Relaxed structures: P-3m1 CaMg2Bi2(0001) on R3m InSe(0001)

3 cells of CaMg2Bi2(0001) on 4 of InSe(0001), with [01-10] along [1-210]; the film is strained by −1.9% and −1.9% in the plane and +1.2% along its normal. The learned potential PET-MAD placed the film on the substrate, for up to three pairs of terminations. DFT then relaxed up to 6 Å on each side of the interface, with the rest of the substrate held and the rest of the film rigid, and the same atoms of each slab alone.

The interface (18 Bi, 9 Ca, 24 In, 18 Mg and 24 Se atoms), relaxed in r2SCAN+rVV10:
93
Lattice="8.044 0 0 -4.022 6.9663 0 0 0 60.48" pbc="T T F"
Se 0.005 0.006 7.293
Se 4.027 0.006 7.293
Se -2.006 3.489 7.293
Se 2.016 3.489 7.293
In 0.005 2.328 8.566
In 4.027 2.328 8.566
In -2.006 5.812 8.566
In 2.016 5.812 8.566
In 0 2.322 11.362
In 4.022 2.322 11.362
In -2.011 5.805 11.362
In 2.011 5.805 11.362
Se 0 0 12.632
Se 4.022 0 12.632
Se -2.011 3.483 12.632
Se 2.011 3.483 12.632
Se 0 2.322 15.736
Se 4.022 2.322 15.736
Se -2.011 5.805 15.736
Se 2.011 5.805 15.736
In 2.011 1.161 17.006
In 6.033 1.161 17.006
In 0 4.644 17.006
In 4.022 4.644 17.006
In 2.011 1.161 19.794
In 6.033 1.161 19.794
In 0 4.644 19.794
In 4.022 4.644 19.794
Se 0 2.322 21.064
Se 4.022 2.322 21.064
Se -2.011 5.805 21.064
Se 2.011 5.805 21.064
Se 2.011 1.161 24.169
Se 6.033 1.161 24.169
Se 0 4.644 24.169
Se 4.022 4.644 24.169
In -0.006 0.013 25.429
In 2.022 3.482 25.428
In 6.032 3.483 25.433
In -0.009 6.957 25.428
In 0.031 0.041 28.218
In 2.08 3.443 28.215
In -1.995 3.475 28.223
In -0.024 6.942 28.218
Se 5.981 1.149 29.513
Se 0.064 4.573 29.502
Se 4.076 4.704 29.517
Se 2.033 1.155 29.557
Mg 4.785 1.187 32.244
Mg 0.661 3.562 32.241
Mg 4.698 5.774 32.249
Bi -0.583 1.185 33.105
Bi 3.349 3.459 33.101
Bi -0.664 5.883 33.113
Ca -1.981 3.509 35.004
Ca 2.043 5.83 35.01
Ca 2.041 1.188 35.065
Bi 4.731 1.189 36.903
Bi 0.698 3.516 36.904
Bi -3.323 5.827 36.905
Mg -0.637 1.192 37.926
Mg 3.385 3.514 37.926
Mg -0.637 5.836 37.926
Mg 4.725 1.189 39.879
Mg 0.703 3.511 39.879
Mg -3.319 5.833 39.879
Bi -0.637 1.19 40.902
Bi 3.385 3.512 40.902
Bi -0.637 5.834 40.902
Ca 2.044 1.191 42.774
Ca -1.978 3.513 42.774
Ca 2.044 5.835 42.774
Bi 4.726 1.191 44.646
Bi 0.704 3.513 44.646
Bi -3.318 5.835 44.646
Mg -0.637 1.192 45.67
Mg 3.385 3.514 45.67
Mg -0.637 5.836 45.67
Mg 4.725 1.189 47.623
Mg 0.703 3.511 47.623
Mg -3.319 5.833 47.623
Bi -0.637 1.19 48.645
Bi 3.385 3.512 48.645
Bi -0.637 5.834 48.645
Ca 2.047 1.192 50.528
Ca -1.975 3.514 50.528
Ca 2.048 5.836 50.528
Bi 4.724 1.192 52.514
Bi 0.702 3.514 52.514
Bi -3.32 5.836 52.514
Mg -0.64 1.194 53.217
Mg 3.382 3.516 53.217
Mg -0.64 5.838 53.217

The strained slab of P-3m1 CaMg2Bi2(0001) alone (18 Bi, 9 Ca and 18 Mg atoms), relaxed in r2SCAN+rVV10:
45
Lattice="8.044 0 0 -4.022 6.9663 0 0 0 34.56" pbc="T T F"
Mg 4.722 1.191 6.835
Mg 0.7 3.513 6.835
Mg -3.322 5.835 6.835
Bi -0.638 1.189 7.538
Bi 3.384 3.512 7.538
Bi -0.638 5.834 7.538
Ca 2.044 1.188 9.524
Ca -1.978 3.51 9.524
Ca 2.044 5.832 9.524
Bi 4.725 1.192 11.409
Bi 0.703 3.514 11.409
Bi -3.319 5.836 11.409
Mg -0.638 1.194 12.434
Mg 3.384 3.516 12.434
Mg -0.638 5.838 12.434
Mg 4.724 1.191 14.386
Mg 0.702 3.513 14.386
Mg -3.32 5.835 14.386
Bi -0.638 1.192 15.409
Bi 3.384 3.514 15.409
Bi -0.638 5.837 15.409
Ca 2.043 1.193 17.282
Ca -1.979 3.515 17.282
Ca 2.043 5.837 17.282
Bi 4.725 1.194 19.154
Bi 0.703 3.516 19.154
Bi -3.319 5.838 19.154
Mg -0.638 1.194 20.178
Mg 3.384 3.516 20.178
Mg -0.638 5.838 20.178
Mg 4.724 1.191 22.13
Mg 0.702 3.513 22.13
Mg -3.32 5.835 22.13
Bi -0.638 1.192 23.153
Bi 3.384 3.514 23.153
Bi -0.638 5.837 23.153
Ca 2.046 1.194 25.036
Ca -1.976 3.516 25.036
Ca 2.046 5.838 25.036
Bi 4.723 1.194 27.021
Bi 0.701 3.516 27.021
Bi -3.321 5.838 27.021
Mg -0.641 1.196 27.724
Mg 3.381 3.518 27.724
Mg -0.641 5.84 27.724
